Relaxed structures from a DFT study of the gas-phase ligand exchange Ir(C2H4)2Cp + AlH3 → IrH(C2H4)2 + AlH2Cp

They can include metastable forms and fragments. Learned potentials proposed many of the starting structures.

A free molecule (4 C, 9 H and 1 Ir atoms, singlet), relaxed in ωB97X-D3(BJ):
14
pbc="F F F"
Ir -0.547 0.293 0.24
C -1.684 -1.367 -0.442
H -2.205 -1.905 0.363
H -2.311 -1.158 -1.317
C -0.284 -1.589 -0.622
H 0.167 -1.534 -1.62
H 0.25 -2.269 0.058
C 0.672 1.872 0.97
H 0.582 2.811 0.411
H 0.626 1.996 2.062
C 1.465 0.811 0.434
H 1.99 0.126 1.116
H 1.965 0.922 -0.536
H -0.687 0.99 -1.117

The reactants' complex (1 Al, 9 C, 16 H and 1 Ir atoms, singlet), relaxed in ωB97X-D3(BJ):
27
pbc="F F F"
Ir 0.282 -0.058 0.096
C 0.459 -2.11 0.573
H 0.95 -2.256 1.541
H 0.88 -2.722 -0.231
C -0.926 -1.773 0.524
H -1.487 -1.63 1.452
H -1.536 -2.142 -0.304
C 1.505 -0.509 -1.577
H 2.06 -1.446 -1.492
H 2.128 0.354 -1.836
C 0.141 -0.514 -1.99
H -0.349 -1.472 -2.186
H -0.239 0.308 -2.606
C 1.232 0.758 1.982
H 1.772 0.134 2.693
C 1.792 1.423 0.861
H 2.841 1.406 0.567
C 0.727 2.1 0.163
H 0.828 2.715 -0.73
C -0.485 1.886 0.891
H -1.456 2.323 0.668
C -0.18 1.009 1.983
H -0.9 0.636 2.71
Al -2.234 0.32 -0.852
H -3.065 0.428 0.525
H -2.055 1.725 -1.623
H -2.685 -0.891 -1.799

An intermediate (1 Al, 9 C, 16 H and 1 Ir atoms, singlet), relaxed in ωB97X-D3(BJ):
27
pbc="F F F"
Ir 0.452 -0.125 -0.431
C 1.233 -2.165 -0.381
H 2.033 -2.275 -1.118
H 1.505 -2.441 0.64
C -0.112 -2.187 -0.782
H -0.359 -2.345 -1.835
H -0.884 -2.509 -0.076
C 0.972 0.06 -2.475
H 1.607 0.922 -2.702
H 1.337 -0.873 -2.922
C -0.449 0.25 -2.334
H -1.137 -0.524 -2.685
H -0.86 1.261 -2.417
C -1.983 1.34 1.059
H -2.805 1.807 0.514
C -1.472 -0.011 0.775
H -2.108 -0.781 0.338
C -0.403 -0.259 1.685
H -0.132 -1.243 2.076
C -0.159 1.009 2.48
H 0.068 0.91 3.549
C -1.261 1.906 2.057
H -1.399 2.919 2.446
Al 1.326 1.395 1.232
H 0.428 1.552 -0.375
H 2.531 2.387 1.47
H 2.031 0.018 0.212
